Relaxed surfaces of LaSeS (P21/c)

Miller indices refer to the conventional cell with roughly a = 8.4 Å, b = 4.2 Å, c = 8.4 Å, beta = 90.2°. A slab's termination, or an adsorbate's site, needn't be the most stable one. Unless it was free, the lattice is the bulk crystal's, which may come from another functional.

A (112) slab (16 La, 16 S and 16 Se atoms), relaxed in r2SCAN:
48
Lattice="9.3897 0 0 -3.7134 11.2661 0 0 0 25.38" pbc="T T F"
Se 1.602 3.278 7.845
Se 2.357 0.834 8.107
La 4.564 2.954 8.094
S 6.042 0.396 8.224
S 4.15 6.117 8.186
La 2.61 8.724 8.269
Se -0.47 9.261 8.464
Se 0.421 6.275 8.634
S 7.082 3.865 8.921
La 8.723 1.296 9.053
S 5.179 9.559 9.06
La 6.692 6.989 9.229
La 2.732 5.427 10.636
La 0.592 11.205 10.685
S 4.141 2.887 10.916
Se -0.259 5.892 10.961
S 2.274 8.556 10.997
Se 0.555 3.054 11.162
Se 1.226 0.722 11.534
Se -1.516 8.958 11.519
S 7.023 0.781 11.707
S 5.31 6.38 11.673
La 6.833 3.701 11.771
La 4.852 9.551 11.932
La 0.844 7.946 13.448
La 2.577 2.53 13.609
S 2.386 5.449 13.673
S 0.386 11.116 13.707
Se -1.206 5.508 13.846
Se -2.178 8.539 13.861
Se -0.536 3.177 14.218
Se 0.279 0.339 14.419
S 3.422 8.941 14.383
S 5.269 3.343 14.464
La 6.677 0.804 14.744
La 5.104 6.292 14.695
La -0.996 10.508 16.151
La 0.686 4.935 16.327
S 0.516 7.937 16.32
S 2.327 2.366 16.459
Se 5.275 11.222 16.746
Se 6.166 8.236 16.916
La 3.086 8.772 17.111
S 5.259 0.113 17.194
S 3.367 5.835 17.156
La 4.845 3.277 17.286
Se 7.053 5.396 17.273
Se 7.807 2.952 17.535

A (100) slab (8 La, 8 S and 8 Se atoms), relaxed in r2SCAN:
24
Lattice="4.1893 0 0 0 8.3972 0 0 0 30.2019" pbc="T T F"
S 3.045 1.087 7.777
S 3.239 5.285 7.777
La 0.832 3.092 8.533
La 1.262 7.29 8.533
Se 0.773 0.968 10.922
Se 2.81 3.195 10.877
Se 1.321 5.166 10.922
Se 3.474 7.393 10.877
La 3.013 1.046 13.302
La 3.271 5.245 13.302
S 1.001 3.116 13.978
S 1.094 7.315 13.978
S 3.096 1.027 16.224
S 3.188 5.226 16.224
La 0.919 3.097 16.9
La 1.176 7.296 16.9
Se 0.715 0.948 19.325
Se 2.868 3.175 19.28
Se 1.38 5.147 19.325
Se 3.416 7.374 19.28
La 2.927 1.051 21.669
La 3.357 5.25 21.669
S 0.95 3.056 22.425
S 1.145 7.255 22.425

A (11-1) slab (16 La, 16 S and 16 Se atoms), relaxed in r2SCAN with the first 18 atoms held:
48
Lattice="9.3842 0 0 -1.895 9.1965 0 0 0 29.3932" pbc="T T F"
La 7.139 1.165 12.364
Se 3.214 7.938 12.876
S 1.407 4.66 13.034
S 4.212 2.227 13.086
La 8.032 5.586 13.448
Se 0.282 8.331 13.662
Se 7.241 8.48 14.095
La 1.385 2.029 14.308
S 8.01 2.955 14.723
S 5.205 5.388 14.671
Se 4.308 8.873 14.881
La 2.279 6.45 15.392
La 5.268 2.688 15.789
Se 3.239 0.265 16.301
S 2.342 3.75 16.511
S -0.463 6.183 16.459
La 6.162 7.109 16.874
Se 0.307 0.658 17.087
S 8.753 2.352 8.045
Se -0.983 6.247 8.34
La 6.229 3.426 8.78
Se 5.015 6.36 9.25
La 6.873 8.938 9.209
S 3.434 3.092 9.651
S 6.125 0.76 9.759
Se 2.578 6.677 9.811
La 0.707 4.009 9.994
Se -0.156 7.002 10.456
La 3.441 0.507 10.93
S 0.575 1.408 11.306
S 7.153 3.931 11.293
Se 6.25 7.5 11.846
La 4.186 4.991 11.945
Se 7.267 0.833 17.483
La -0.371 3.535 17.789
S 6.126 4.417 18.071
S 3.351 6.989 18.068
Se 4.273 1.338 18.717
La 0.347 8.02 18.742
La 3.212 4.372 19.453
S 7.071 7.597 19.61
S 0.447 5.394 19.885
Se 1.315 1.9 20.061
La 4.571 8.737 20.178
Se 8.361 2.162 20.627
La 6.951 4.975 20.712
Se 5.133 2.289 20.967
S 4.455 6.122 21.361

A (10-2) slab (12 La, 12 S and 12 Se atoms), relaxed in r2SCAN:
36
Lattice="4.1893 0 0 0 18.763 0 0 0 26.0316" pbc="T T F"
S 3.036 6.092 8.027
S 3.248 15.473 8.027
Se 2.563 2.168 8.055
Se 3.721 11.549 8.055
La 0.916 4.598 9.228
La 1.179 13.979 9.228
La 2.997 8.556 9.337
La 3.287 17.938 9.337
Se 1.311 1.397 9.949
Se 0.783 10.779 9.949
S 0.965 7.122 10.782
S 1.13 16.503 10.782
S 3.191 4.161 11.542
S 3.093 13.542 11.542
Se 3.464 0.489 12.141
Se 2.82 9.87 12.141
La 1.18 2.706 13.037
La 3.274 6.724 12.995
La 0.915 12.088 13.037
La 3.01 16.105 12.995
Se 1.369 8.941 13.891
Se 0.726 18.323 13.891
S 1.096 5.269 14.489
S 0.998 14.65 14.489
S 3.06 2.308 15.249
S 3.224 11.689 15.249
Se 3.406 8.032 16.082
Se 2.878 17.414 16.082
La 0.902 0.873 16.695
La 1.193 10.255 16.695
La 3.011 4.832 16.803
La 3.273 14.214 16.803
S 0.941 3.338 18.005
Se 0.469 7.262 17.977
S 1.153 12.72 18.005
Se 1.626 16.644 17.977
